Relaxed structures: Ag3Sn with Cu on 4 of 18 Ag sites and In on 1 of 6 Sn sites

The cell and atoms relaxed within their starting symmetry. The learned potential PET-MAD chose the sites of any additives.

The crystal (Ag14Cu4InSn5), relaxed in r2SCAN:
24
Lattice="6.8984 0.0031 -0.0375 3.1727 6.8943 0.0564 0.5107 1.6657 8.9633" pbc="T T T"
Ag 4.385 5.046 0.272
Ag 2.18 3.159 0.461
In 6.269 2.878 0.908
Ag 4.066 1.025 1.236
Ag 1.224 0.689 1.729
Sn 9.09 5.728 2.088
Ag 6.268 5.423 2.562
Ag 4.089 3.541 2.743
Ag 8.126 3.209 3.223
Ag 5.949 1.339 3.622
Sn 3.106 1.115 4.066
Ag 4.075 6.12 4.314
Cu 8.113 5.795 4.771
Sn 6.074 3.897 5.107
Ag 2.967 3.725 5.465
Cu 0.854 1.788 5.744
Cu 4.96 1.597 6.206
Ag 6.038 6.537 6.523
Sn 2.895 6.371 6.889
Cu 7.784 4.456 7.167
Ag 4.916 4.158 7.697
Sn 2.702 2.261 7.866
Ag 6.762 2.056 8.28
Ag 7.741 7.055 8.734
